Relaxed point defects in Cs3P7 (P41)

Each is one defect in a periodic cell, named by the atoms that it adds and removes. Nearby atoms may have rearranged, and its site needn't be the most stable one. Unless it was free, the lattice is the bulk crystal's, which may come from another functional.

Cs in place of one P atom (Cs25P55, charge +2), loosely relaxed in r2SCAN:
80
Lattice="9.1731 9.1731 0 -9.1731 9.1731 0 0 0 16.8317" pbc="T T T"
P -3.074 9.055 0.761
P -4.98 8.116 0.93
P 5.78 9.078 0.928
P 3.826 8.236 0.989
Cs 0.323 7.701 1.231
P 0.858 4.306 1.699
P 0.951 14.008 1.783
Cs -5.315 11.407 2.649
Cs 3.618 11.54 2.832
P 0.084 15.663 2.779
P -0.431 3.116 2.96
P 0.151 12.418 3.056
P -1.989 12.844 3.079
P -2.361 4.129 3.228
P -1.863 14.87 3.68
P 1.105 4.451 3.866
P -1.952 6.046 3.901
Cs -5.714 6.758 4.193
Cs 3.861 6.93 4.328
Cs 7.632 9.215 4.405
Cs -1.517 9.579 4.506
P -0.001 6.178 4.644
P 0.803 13.06 5.028
P -0.009 15.025 4.985
P -4.761 10.218 6.095
P 4.511 10.201 6.088
P -6.447 9.197 6.879
P 2.783 9.263 6.9
Cs -2.454 13.061 6.964
Cs -2.525 3.892 7.093
P -3.532 7.337 7.354
P 5.65 7.344 7.491
P -3.25 9.497 7.508
P 5.989 9.499 7.54
P -5.613 7.252 7.766
P 3.563 7.34 7.882
Cs 2.302 12.681 8.308
Cs 2.421 3.43 8.451
Cs -0.113 7.675 8.521
Cs -0.115 16.793 8.519
P -6.014 9.022 9.128
P 3.193 9.189 9.153
P -4.145 9.982 9.42
P 5.083 10.127 9.41
P -1.022 13.645 10.223
P -0.948 4.363 10.29
P -0.063 11.903 10.963
P -0.025 2.651 11.142
Cs -3.815 6.624 11.087
Cs 5.367 6.792 11.196
P 1.871 14.743 11.548
P 1.947 5.508 11.59
P -0.204 5.879 11.672
P -0.276 15.105 11.672
P 1.892 12.652 11.91
P 1.933 3.437 12.044
Cs -7.437 8.996 12.597
Cs 1.501 8.986 12.619
Cs -3.407 11.44 12.594
Cs 5.724 11.472 12.691
P 0.067 12.279 13.206
P 0.108 3.12 13.38
P -0.857 14.159 13.549
P -0.774 5.043 13.602
P -4.22 8.017 14.446
P 4.663 8.172 14.559
Cs 2.624 5.105 15.203
Cs 2.395 14.468 15.21
P -2.548 8.968 15.356
P 6.342 9.031 15.524
P -5.765 8.703 15.822
P -5.467 10.863 15.782
P 3.1 8.925 15.885
P 3.532 11.064 15.925
P -3.412 10.886 16.271
P 5.573 10.946 16.473
Cs 0.037 11.321 16.511
Cs -2.724 5.38 16.575
Cs 0.265 1.119 16.786
Cs -2.382 14.884 16.812

Cs in place of one P atom (Cs25P55, charge -2), loosely relaxed in r2SCAN:
80
Lattice="9.1731 9.1731 0 -9.1731 9.1731 0 0 0 16.8317" pbc="T T T"
Cs -2.201 5.415 0.005
Cs -2.45 14.917 0.046
Cs 0.227 1.494 0.094
P -3.01 9.084 0.637
P 5.937 9.231 0.745
P -4.917 8.164 0.849
P 4.018 8.353 0.979
P 1.233 4.518 1.372
Cs 0.471 7.747 1.793
P 0.987 13.999 1.848
Cs -5.46 11.553 2.614
P 0.025 15.672 2.742
Cs 3.987 11.715 2.79
P 0.312 3.428 2.986
P -1.898 3.694 3.08
P 0.278 12.425 3.203
P -1.88 12.759 3.167
P -2.067 5.788 3.603
P -1.895 14.83 3.665
Cs 3.381 6.561 4.224
Cs -5.635 6.77 4.158
Cs -1.941 9.156 4.348
Cs 8.084 9.723 4.43
P -0.254 6.154 4.935
P 0.743 4.221 5.01
P -0.053 15.149 4.968
P 0.883 13.242 5.128
P 4.436 10.119 6.054
P -4.88 10.256 6.106
Cs -2.431 4.025 6.59
P -6.58 9.247 6.872
P 2.742 9.2 6.939
Cs -2.437 13.015 6.89
P 5.587 7.251 7.415
P -3.676 7.389 7.442
P 5.959 9.409 7.438
P -3.391 9.547 7.552
P -5.759 7.334 7.823
P 3.525 7.269 7.883
Cs 2.145 3.53 8.164
Cs -0.148 7.503 8.234
Cs 2.464 12.616 8.34
Cs -0.217 16.813 8.458
P -6.197 9.14 9.142
P 3.217 9.111 9.192
P 5.139 10.004 9.369
P -4.333 10.113 9.428
P -1.052 4.338 10.158
P -0.97 13.642 10.244
P -0.094 2.665 11.05
Cs -3.819 6.725 11.04
Cs 5.3 6.705 11.142
P -0.021 11.928 11.057
P 1.864 5.528 11.435
P -0.291 5.88 11.505
P 1.915 14.78 11.58
P -0.237 15.134 11.667
P 1.861 3.468 11.932
P 1.92 12.701 11.996
Cs -3.42 11.499 12.596
Cs 5.712 11.509 12.602
Cs 1.426 8.932 12.668
Cs -7.521 9.071 12.667
P 0.044 3.19 13.283
P 0.097 12.354 13.307
P -0.854 5.11 13.46
P -0.82 14.251 13.573
P -4.258 8.056 14.378
P 4.64 8.157 14.488
Cs 2.51 5.178 15.218
P -2.543 8.979 15.225
P 6.366 9.076 15.319
Cs 2.542 14.503 15.343
P -5.434 10.935 15.716
P -5.769 8.788 15.783
P 3.547 11.069 15.799
P 3.149 8.923 15.897
P -3.368 10.921 16.168
P 5.621 11.037 16.235
Cs 0.099 11.159 16.698

Cs in place of one P atom (Cs25P55, charge +1, atomic moments summing to 0.4 μB), relaxed in r2SCAN:
80
Lattice="9.1731 9.1731 0 -9.1731 9.1731 0 0 0 16.8317" pbc="T T T"
P -3.067 9.112 0.76
P -4.96 8.153 0.937
P 5.837 9.099 0.863
P 3.902 8.225 0.998
Cs 0.384 7.763 1.488
P 0.877 4.363 1.576
P 0.938 13.975 1.809
Cs -5.39 11.452 2.635
Cs 3.656 11.549 2.816
P 0.073 15.661 2.755
P -0.321 3.078 2.869
P 0.149 12.411 3.129
P -1.989 12.844 3.138
P -2.299 3.88 3.271
P -1.978 5.936 3.697
P -1.87 14.889 3.683
P 1.113 4.498 3.774
Cs -5.666 6.756 4.215
Cs 7.565 9.288 4.333
Cs 3.775 6.895 4.357
Cs -1.685 9.434 4.441
P -0.081 6.061 4.704
P -0.007 15.087 4.975
P 0.821 13.13 5.072
P -4.779 10.244 6.119
P 4.461 10.208 6.115
Cs -2.421 3.944 6.907
P -6.473 9.236 6.901
P 2.761 9.242 6.946
Cs -2.422 13.06 6.965
P -3.564 7.369 7.407
P 5.654 7.352 7.486
P -3.272 9.524 7.546
P 5.969 9.515 7.539
P -5.642 7.306 7.817
P 3.576 7.321 7.907
Cs 2.361 12.678 8.341
Cs 2.353 3.481 8.373
Cs -0.108 7.55 8.376
Cs -0.125 16.808 8.504
P -6.054 9.095 9.158
P 3.194 9.155 9.195
P -4.183 10.052 9.442
P 5.081 10.103 9.432
P -0.958 4.34 10.244
P -0.985 13.653 10.24
P -0.038 11.914 11.002
P -0.033 2.638 11.117
Cs -3.796 6.656 11.089
Cs 5.367 6.765 11.2
P 1.933 5.503 11.563
P -0.22 5.866 11.62
P 1.913 14.753 11.58
P -0.235 15.116 11.681
P 1.916 3.434 12.03
P 1.915 12.665 11.952
Cs -7.428 9.011 12.624
Cs 1.485 8.966 12.636
Cs -3.392 11.458 12.614
Cs 5.719 11.479 12.683
P 0.084 12.305 13.242
P 0.079 3.128 13.353
P -0.813 5.05 13.552
P -0.825 14.195 13.568
P -4.21 8.007 14.466
P 4.63 8.116 14.547
Cs 2.545 5.107 15.231
Cs 2.47 14.461 15.271
P -2.549 8.99 15.355
P 6.328 9.009 15.446
P -5.485 10.87 15.749
P -5.763 8.71 15.828
P 3.101 8.877 15.91
P 3.52 11.017 15.894
P -3.433 10.917 16.252
P 5.578 10.94 16.388
Cs 0.037 11.284 16.568
Cs -2.542 5.404 16.749
Cs 0.254 1.137 16.792
Cs -2.403 14.856 16.83

Cs in place of one P atom (Cs25P55, charge -1, atomic moments summing to 0.4 μB), loosely relaxed in r2SCAN:
80
Lattice="9.1731 9.1731 0 -9.1731 9.1731 0 0 0 16.8317" pbc="T T T"
Cs -2.442 14.912 0.031
Cs 0.263 1.431 0.072
P -3.003 9.103 0.648
P 5.945 9.238 0.758
P -4.905 8.173 0.865
P 4.035 8.343 0.998
P 1.178 4.482 1.356
Cs 0.525 7.753 1.758
P 0.995 14.001 1.853
Cs -5.442 11.56 2.582
P 0.029 15.669 2.744
Cs 3.939 11.694 2.771
P 0.288 3.426 2.985
P -1.899 3.74 3.094
P 0.277 12.429 3.207
P -1.88 12.764 3.161
P -2.053 5.8 3.688
P -1.89 14.831 3.663
Cs -5.661 6.784 4.168
Cs 3.531 6.628 4.251
Cs -1.912 9.267 4.326
Cs 8.022 9.65 4.366
P -0.297 6.164 4.936
P 0.783 4.296 4.954
P -0.056 15.147 4.974
P 0.878 13.241 5.134
P 4.435 10.109 6.034
P -4.888 10.242 6.084
Cs -2.451 3.973 6.703
P -6.585 9.242 6.867
P 2.734 9.202 6.92
Cs -2.432 13.007 6.917
P 5.579 7.247 7.419
P -3.689 7.373 7.422
P 5.955 9.405 7.427
P -3.391 9.53 7.522
P -5.769 7.327 7.819
P 3.514 7.274 7.882
Cs 2.181 3.519 8.196
Cs -0.165 7.54 8.274
Cs 2.426 12.626 8.354
Cs -0.216 16.801 8.479
P -6.183 9.139 9.134
P 3.21 9.125 9.171
P 5.132 10.02 9.349
P -4.313 10.102 9.403
P -1.048 4.35 10.162
P -0.976 13.631 10.252
P -0.098 2.669 11.048
Cs -3.829 6.721 11.047
P -0.019 11.916 11.054
Cs 5.304 6.713 11.151
P 1.865 5.537 11.44
P -0.288 5.89 11.511
P 1.904 14.777 11.584
P -0.249 15.124 11.677
P 1.857 3.476 11.931
P 1.922 12.696 11.994
Cs -3.412 11.486 12.579
Cs 5.704 11.507 12.594
Cs 1.437 8.936 12.68
Cs -7.513 9.067 12.657
P 0.039 3.185 13.28
P 0.097 12.342 13.301
P -0.853 5.107 13.458
P -0.83 14.232 13.58
P -4.232 8.042 14.395
P 4.643 8.148 14.51
Cs 2.511 5.158 15.197
P -2.527 8.986 15.238
P 6.364 9.083 15.331
Cs 2.523 14.5 15.324
P -5.427 10.92 15.707
P -5.752 8.772 15.786
P 3.535 11.056 15.817
P 3.152 8.909 15.92
P -3.364 10.927 16.164
P 5.611 11.037 16.24
Cs 0.085 11.196 16.682
Cs -2.25 5.426 16.796

P in place of one Cs atom (Cs23P57, charge +2), loosely relaxed in r2SCAN:
80
Lattice="9.1731 9.1731 0 -9.1731 9.1731 0 0 0 16.8317" pbc="T T T"
Cs -2.342 14.831 -0.001
Cs 0.109 10.592 0.203
Cs -2.644 5.675 0.271
Cs 0.199 1.089 0.658
P 5.918 9.15 0.761
P 3.987 8.274 0.874
P -3.432 9.254 0.952
P -5.351 8.341 1.065
P 0.721 4.881 1.807
P 0.896 13.951 1.887
P -0.109 6.641 2.668
P -0.004 15.702 2.694
Cs 3.714 11.599 2.806
Cs -5.512 11.795 2.825
P -2.05 12.908 3.193
P 0.11 3.438 3.332
P 0.092 12.483 3.289
P -2.042 3.796 3.453
P -1.981 14.988 3.607
P -1.972 5.884 3.807
Cs -5.784 6.698 4.241
Cs 3.405 7.018 4.176
Cs -1.81 9.483 4.345
Cs 7.561 9.448 4.391
P -0.026 6.251 4.925
P -0.159 15.267 4.942
P 0.898 4.351 5.141
P 0.679 13.334 5.204
P 4.562 10.624 6.172
P -5.154 10.399 6.256
Cs -2.737 13.381 6.848
P 2.849 9.591 6.868
P -6.655 9.074 6.981
Cs -2.124 4.104 7.188
P 5.668 7.656 7.314
P 6.033 9.79 7.556
P -3.578 9.914 7.645
P 3.591 7.617 7.706
P -3.483 7.765 7.696
P -5.565 7.337 7.94
Cs -0.048 8.132 8.21
Cs 2.257 12.76 8.41
Cs -0.287 16.621 8.455
P 1.314 2.992 8.586
P -5.656 12.206 9.038
P 3.223 9.339 9.141
P -6.421 8.944 9.226
P 1.532 5.024 9.544
P 5.113 10.255 9.469
P -4.72 10.26 9.554
P 0.453 1.896 10.324
P -1.088 13.371 10.286
P -0.197 5.373 10.711
P 2.989 4.096 10.954
Cs 5.402 6.845 10.981
P -0.088 11.748 11.224
Cs -4 6.847 11.294
P 1.791 14.692 11.575
P -0.379 14.949 11.605
P -0.364 3.458 11.673
P 1.688 2.659 11.998
P 1.831 12.634 12.11
Cs 1.608 8.907 12.528
Cs 5.405 11.466 12.74
Cs -3.426 11.481 12.864
Cs -8.479 8.642 13.265
P 0.033 12.311 13.453
P -0.928 14.21 13.573
P 4.758 8.217 14.425
P -4.465 8.136 14.623
P 6.455 9.108 15.358
Cs 2.342 14.459 15.427
P -2.829 9.097 15.578
Cs 2.614 5.34 15.683
P 3.216 8.956 15.788
P -5.735 11.028 15.847
P 3.604 11.098 15.85
P -6.065 8.872 15.913
P 5.669 11.028 16.344
P -3.691 11.053 16.43

P in place of one Cs atom (Cs23P57, charge +4), loosely relaxed in r2SCAN:
80
Lattice="9.1731 9.1731 0 -9.1731 9.1731 0 0 0 16.8317" pbc="T T T"
P -3.03 9.118 0.553
P -4.912 8.144 0.734
P 6.197 9.427 0.721
P 4.493 8.33 1.338
P 0.865 13.947 1.695
Cs -5.181 11.421 2.402
P 1.243 4.683 2.59
P 0.006 15.681 2.579
P 0.013 6.546 2.899
P -2.155 3.732 3.096
Cs 3.538 11.598 3.053
P 0.119 12.457 3.1
P -2.018 12.87 3.114
P -0.138 3.084 3.182
P -1.917 14.934 3.567
P -1.91 5.767 3.653
Cs -5.841 6.955 4.034
Cs -1.639 9.507 4.143
Cs 3.764 6.777 4.539
Cs 7.596 9.199 4.505
P 0.979 4.133 4.754
P -0.041 15.187 4.829
P 0.809 13.252 5.005
P -0.25 6.021 5.065
P -4.911 10.303 5.876
P 4.403 10.093 6.162
P -6.542 9.296 6.796
Cs -2.403 13.07 6.896
P 2.689 9.187 7.036
Cs -2.743 3.868 7.081
P -3.608 7.413 7.09
P -3.322 9.577 7.18
P 5.565 7.277 7.63
P -5.661 7.355 7.647
P 5.907 9.429 7.601
P 3.481 7.301 8.065
Cs 2.533 3.516 8.335
Cs 2.227 12.661 8.329
Cs -0.112 16.781 8.393
Cs -0.383 8.326 8.722
P -5.961 9.154 9.011
P -4.058 10.1 9.156
P 3.13 9.178 9.29
P 5.034 10.11 9.466
P -0.869 4.461 10.147
P -0.938 13.61 10.184
Cs -3.847 6.823 10.841
P -0.103 2.593 10.987
P -0.149 11.882 11.115
Cs 5.494 6.852 11.264
P -0.008 5.828 11.495
P 2.014 14.6 11.542
P -0.115 15.119 11.523
P 1.852 3.085 11.936
P 2.131 5.31 11.91
P 1.819 12.562 12.073
Cs 5.567 11.916 12.405
Cs -7.42 8.807 12.501
Cs -3.502 11.574 12.453
Cs 1.128 9.059 12.78
P 0.08 2.93 13.188
P -0.069 12.437 13.349
P -0.826 14.42 13.454
P -0.302 5.115 13.585
P 1.729 5.776 14
P -4.185 8.008 14.261
P 4.39 8.76 14.649
P -2.532 9.025 15.124
Cs 2.397 14.504 15.271
P 6.465 9.323 15.363
P -5.729 8.725 15.632
P 3.594 10.627 15.594
P -5.456 10.886 15.56
P -3.396 10.926 16.043
P 5.662 11.177 16.331
P 3.221 8.644 16.497
Cs -2.218 5.774 16.613
Cs 0.53 1.267 16.729
Cs 0.065 10.877 16.749
Cs -2.512 14.624 16.691

P in place of one Cs atom (Cs23P57, charge -2), loosely relaxed in r2SCAN:
80
Lattice="9.1731 9.1731 0 -9.1731 9.1731 0 0 0 16.8317" pbc="T T T"
Cs 0.086 10.734 0.02
Cs -2.43 14.886 0.02
P -3.281 9.228 0.703
P -5.209 8.335 0.837
P 5.892 9.227 0.782
P 3.966 8.339 0.958
P 0.925 4.728 1.751
P 0.937 13.932 1.809
P 0.002 6.457 2.561
Cs -5.408 11.559 2.72
P 0.029 15.628 2.705
Cs 3.797 11.643 2.777
P -1.955 3.621 3.127
P 0.201 3.263 3.204
P 0.202 12.402 3.181
P -1.95 12.763 3.157
P -1.955 5.706 3.526
P -1.908 14.825 3.648
Cs 3.468 6.646 4.258
Cs -5.67 6.795 4.34
Cs -1.361 9.331 4.311
Cs 7.71 9.363 4.295
P -0.119 6.032 4.814
P -0.065 15.109 4.935
P 0.817 4.156 5.09
P 0.831 13.19 5.107
P -4.437 9.917 5.806
P 4.517 10.231 6.053
P -5.614 11.676 6.287
P -6.431 9.727 6.668
P 2.793 9.292 6.865
Cs -2.262 3.817 7.02
Cs -2.512 12.913 7.072
P -3.451 7.114 7.339
P 5.652 7.346 7.399
P -3.091 9.239 7.492
P 6.008 9.49 7.473
P 3.571 7.358 7.807
P -5.536 6.926 8.017
Cs 0.05 16.743 8.318
Cs 0.011 7.265 8.401
Cs 2.404 12.714 8.414
P -5.945 8.96 8.757
P 3.218 9.189 9.116
P -4.118 9.964 9.263
P 5.125 10.092 9.373
P -1.001 13.705 10.293
P -1.11 4.492 10.433
Cs -3.85 6.752 11.014
P -0.012 2.821 11.117
Cs 5.218 6.702 11.064
P -0.075 11.987 11.114
P 1.758 5.754 11.699
P 1.84 14.85 11.686
P -0.308 15.204 11.726
P -0.4 5.979 11.874
P 1.895 3.661 11.995
P 1.835 12.777 12.096
Cs -7.313 9.184 12.262
Cs -3.5 11.528 12.456
Cs 1.53 9.125 12.605
Cs 5.76 11.563 12.635
P 0.154 3.147 13.391
P -0.022 12.399 13.375
P -0.947 14.295 13.606
P -0.854 4.981 13.76
P -4.41 8.21 14.386
P 4.702 8.217 14.481
P -2.732 9.127 15.306
Cs 2.37 14.591 15.347
Cs 2.418 5.368 15.35
P 6.395 9.129 15.377
P -5.969 8.956 15.721
P -5.59 11.103 15.677
P 3.552 11.105 15.82
P 3.171 8.955 15.857
P -3.541 11.066 16.218
P 5.615 11.07 16.309
Cs 0.132 1.567 16.818
Cs -2.47 5.716 16.826

P in place of one Cs atom (Cs23P57, charge -4), loosely relaxed in r2SCAN:
80
Lattice="9.1731 9.1731 0 -9.1731 9.1731 0 0 0 16.8317" pbc="T T T"
Cs 0.318 1.636 0.055
P -3.085 9.178 0.694
P 6.076 9.288 0.663
P -5.056 8.38 0.807
P 4.128 8.442 0.782
P 1.207 14.159 1.64
P 1.209 5.046 1.77
Cs 4.122 11.725 2.61
P 0.199 15.787 2.586
P 0.146 6.661 2.662
Cs -5.051 11.645 2.75
P -1.623 12.819 2.92
P 0.54 12.559 2.963
P 0.592 3.469 3.136
P -1.586 3.638 3.086
P -1.698 14.86 3.501
P -1.719 5.704 3.579
Cs -5.43 6.773 4.055
Cs 3.664 6.933 4.066
Cs -0.943 9.723 4.738
P 0.106 15.188 4.796
P 0.058 6.13 4.907
P 1.102 13.311 4.917
P 1.098 4.286 5.082
Cs -0.39 0.67 5.252
P 4.09 10.191 5.87
P -4.865 9.966 5.999
P 2.431 9.257 6.81
P -6.436 8.819 6.856
Cs -2.328 3.746 7.034
P -3.387 7.201 7.239
P 5.318 7.315 7.231
P 5.673 9.463 7.182
P -3.288 9.377 7.395
P -5.435 6.917 7.693
P 3.267 7.35 7.766
Cs 2.154 12.615 8.302
Cs -0.255 16.367 8.286
Cs 2.52 3.449 8.49
Cs -0.199 7.598 8.621
P -0.187 1.439 8.677
P 3.022 9.218 9.045
P -5.997 8.67 9.051
P 4.935 10.125 9.138
P -4.193 9.762 9.336
P -0.896 4.53 10.071
P -1.115 13.45 10.324
P -0.231 2.485 10.483
Cs 5.255 6.846 10.934
Cs -3.785 6.56 11.095
P -0.105 11.788 11.168
P 1.811 14.678 11.515
P 2.015 5.489 11.614
P -0.194 5.861 11.627
P -0.349 14.995 11.664
P 1.86 12.611 12.006
P 1.884 3.443 12.182
Cs -7.983 9.258 12.206
Cs -3.649 11.583 12.526
Cs 6.15 11.663 12.488
Cs 1.43 8.814 12.617
P 0.09 12.274 13.4
P -0.712 5.214 13.625
P -0.843 14.172 13.613
P 0.385 3.308 13.779
P -4.323 8.345 14.35
P 4.925 8.334 14.326
Cs 2.617 5.467 15.21
Cs 2.564 14.659 15.158
P -2.591 9.156 15.277
P 6.613 9.209 15.268
P -5.826 9.114 15.727
P 3.38 9.081 15.673
P 3.788 11.226 15.677
P -5.35 11.249 15.817
P 5.842 11.15 16.198
P -3.294 11.079 16.286
Cs -2.139 5.748 16.714
Cs 0.304 10.69 16.817
Cs -2.265 14.982 16.761

P in place of one Cs atom (Cs23P57, charge +3, atomic moments summing to 0.4 μB), loosely relaxed in r2SCAN:
80
Lattice="9.1731 9.1731 0 -9.1731 9.1731 0 0 0 16.8317" pbc="T T T"
Cs 0.109 10.858 0
P -3.012 9.19 0.566
P 6.384 9.365 0.699
P -4.911 8.27 0.777
P 4.584 8.389 1.26
P 0.909 13.889 1.766
P 1.11 4.8 2.103
Cs -5.291 11.526 2.504
P 0.043 15.624 2.637
P 0.041 6.541 2.857
P -2.045 3.685 3.039
Cs 3.652 11.631 3.041
P 0.052 3.194 3.105
P 0.151 12.396 3.173
P -1.987 12.818 3.158
P -1.914 5.725 3.631
P -1.891 14.886 3.614
Cs -5.768 6.898 4.049
Cs -1.708 9.404 4.124
Cs 3.632 6.741 4.445
Cs 7.787 9.3 4.425
P 0.85 4.013 4.941
P -0.02 15.14 4.883
P -0.163 5.955 5.009
P 0.833 13.203 5.074
P -4.89 10.2 5.902
P 4.418 10.031 6.135
P -6.558 9.241 6.802
Cs -2.605 3.8 6.88
Cs -2.395 12.967 6.912
P 2.702 9.179 7.049
P -3.668 7.318 7.204
P -3.338 9.476 7.254
P 5.934 9.321 7.535
P 5.525 7.176 7.581
P -5.728 7.312 7.717
P 3.458 7.264 8.057
Cs 2.531 3.48 8.16
Cs 2.272 12.607 8.389
Cs -0.154 16.727 8.396
Cs -0.314 8.007 8.48
P -6.029 9.152 9.033
P -4.117 10.075 9.194
P 3.182 9.153 9.297
P 5.124 10.018 9.427
P -0.866 4.57 9.983
P -0.917 13.541 10.234
P -0.086 2.645 10.666
Cs -3.866 6.876 10.905
Cs 5.437 6.768 11.237
P -0.145 11.83 11.222
P -0.094 15.069 11.55
P -0.25 5.805 11.564
P 2.032 14.531 11.615
P 1.733 3.1 11.882
P 1.866 5.326 12.176
Cs 5.404 11.996 12.248
P 1.803 12.507 12.195
Cs -7.436 8.771 12.54
Cs -3.519 11.544 12.473
P -0.164 2.71 12.882
Cs 1.064 8.936 12.925
P -0.094 12.434 13.448
P -0.78 4.807 13.478
P -0.831 14.43 13.493
P 1.147 5.531 14.243
P -4.237 8.121 14.311
P 4.506 9.091 14.613
P -2.53 9.074 15.135
P 6.634 9.363 15.344
Cs 2.384 14.659 15.373
P -5.376 11.036 15.61
P -5.751 8.893 15.699
P 3.869 10.938 15.707
P -3.317 11.004 16.071
Cs 0.553 2.155 16.432
P 5.993 11.223 16.439
P 3.34 8.927 16.458
Cs -2.051 5.89 16.693
Cs -2.413 14.629 16.788

P in place of one Cs atom (Cs23P57, charge +1, atomic moments summing to 0.5 μB), loosely relaxed in r2SCAN:
80
Lattice="9.1731 9.1731 0 -9.1731 9.1731 0 0 0 16.8317" pbc="T T T"
Cs -2.584 5.685 0.124
Cs 0.134 1.554 0.183
Cs 0.151 10.521 0.151
P 5.98 9.192 0.674
P 4.065 8.28 0.807
P -3.395 9.198 0.961
P -5.343 8.35 1.07
P 0.756 4.91 1.69
P 0.886 13.892 1.843
P -0.114 6.613 2.621
Cs 3.727 11.598 2.674
P -0.034 15.628 2.655
Cs -5.515 11.733 2.802
P 0.108 3.394 3.136
P -2.046 12.808 3.141
P -2.047 3.74 3.222
P 0.099 12.408 3.24
P -2.005 14.885 3.563
P -1.998 5.811 3.681
Cs 3.368 6.933 4.074
Cs -5.83 6.731 4.24
Cs 7.58 9.401 4.239
Cs -1.731 9.421 4.461
P -0.067 6.104 4.855
P -0.193 15.184 4.903
P 0.842 4.191 5.014
P 0.668 13.261 5.16
P 4.419 10.491 6.02
P -4.986 10.397 6.196
P 2.71 9.47 6.765
P -6.62 9.226 6.881
Cs -2.798 13.297 6.861
Cs -2.29 3.999 6.953
P 5.573 7.559 7.202
P 5.912 9.698 7.402
P 3.497 7.509 7.617
P -3.545 9.91 7.725
P -3.564 7.749 7.809
P -5.689 7.438 7.928
Cs -0.039 7.577 8.309
Cs 2.245 12.719 8.345
Cs -0.313 16.697 8.379
P 3.127 9.254 9.017
P -6.515 9.141 9.123
P 0.681 3.919 9.216
P -5.634 12.313 9.245
P 5.021 10.169 9.33
P -4.73 10.305 9.592
P -1.058 13.34 10.242
P 1.728 5.331 10.519
P 0.012 2.516 10.712
Cs 5.282 6.678 10.833
P 0.012 11.771 11.185
P 3.141 3.817 11.32
Cs -4.106 6.994 11.314
P 1.76 14.786 11.491
P -0.419 14.956 11.541
P 1.909 12.742 12.046
P 1.709 2.396 12.152
P 0.426 5.705 12.176
Cs 1.779 9.025 12.479
Cs 5.609 11.445 12.573
P -0.056 3.664 12.657
Cs -3.274 11.34 12.822
Cs 0.569 17.713 13.311
P 0.135 12.354 13.407
P -0.9 14.209 13.53
P 4.832 8.173 14.347
P -4.481 8.136 14.637
Cs 2.531 5.323 15.313
P 6.501 9.103 15.274
Cs 2.371 14.46 15.406
P -2.804 9.029 15.583
P 3.28 8.902 15.712
P 3.632 11.055 15.684
P -5.622 11.07 15.848
P -6.051 8.929 15.928
P 5.687 11.038 16.209
P -3.586 11.008 16.438
Cs -2.392 14.786 16.786

P in place of one Cs atom (Cs23P57, charge -1, atomic moments summing to 0.4 μB), loosely relaxed in r2SCAN:
80
Lattice="9.1731 9.1731 0 -9.1731 9.1731 0 0 0 16.8317" pbc="T T T"
Cs -2.465 5.71 0.001
Cs 0.097 10.746 0.007
Cs -2.428 14.892 0.007
P -3.276 9.238 0.714
P 5.896 9.224 0.78
P -5.207 8.352 0.855
P 3.971 8.335 0.957
P 0.905 4.752 1.779
P 0.934 13.948 1.812
P -0.007 6.479 2.598
Cs -5.401 11.602 2.68
P 0.014 15.636 2.712
Cs 3.798 11.621 2.759
P 0.191 3.265 3.215
P -1.967 3.611 3.16
P 0.214 12.419 3.189
P -1.941 12.771 3.178
P -1.947 5.693 3.566
P -1.912 14.832 3.666
Cs 3.463 6.684 4.233
Cs -5.725 6.753 4.166
Cs 7.652 9.357 4.247
Cs -1.28 9.36 4.262
P -0.1 6.026 4.846
P -0.063 15.127 4.949
P 0.827 4.141 5.102
P 0.842 13.211 5.114
P -4.421 9.833 5.785
P 4.514 10.229 6.044
P -5.566 11.593 6.281
P -6.407 9.664 6.649
P 2.803 9.277 6.865
Cs -2.23 3.742 7.013
Cs -2.494 12.986 7.042
P -3.54 7.083 7.31
P 5.663 7.344 7.382
P -3.073 9.234 7.509
P 6.01 9.489 7.457
P 3.588 7.344 7.804
P -5.507 6.931 8.036
Cs 0.094 7.199 8.416
Cs 2.38 12.639 8.401
Cs -0.03 16.789 8.37
P -5.942 8.997 8.774
P 3.231 9.171 9.118
P -4.086 9.938 9.261
P 5.136 10.082 9.362
P -1.009 13.705 10.277
P -1.14 4.512 10.433
P -0.039 2.83 11.093
Cs 5.215 6.707 11.083
P -0.07 11.994 11.101
Cs -3.852 6.722 11.178
P 1.84 14.86 11.639
P 1.746 5.762 11.678
P -0.311 15.212 11.699
P -0.408 5.993 11.87
P 1.872 3.666 11.966
P 1.853 12.785 12.06
Cs -7.411 9.183 12.37
Cs -3.492 11.564 12.505
Cs 1.545 9.134 12.616
Cs 5.759 11.534 12.643
P 0.134 3.156 13.367
P 0.006 12.432 13.354
P -0.925 14.324 13.593
P -0.87 4.99 13.75
P -4.429 8.225 14.403
P 4.707 8.214 14.483
Cs 2.406 5.384 15.344
P -2.741 9.133 15.315
Cs 2.384 14.587 15.342
P 6.403 9.126 15.377
P -5.978 8.972 15.746
P -5.588 11.117 15.697
P 3.557 11.102 15.817
P 3.175 8.951 15.858
P -3.536 11.076 16.229
P 5.62 11.069 16.307
Cs 0.117 1.589 16.815
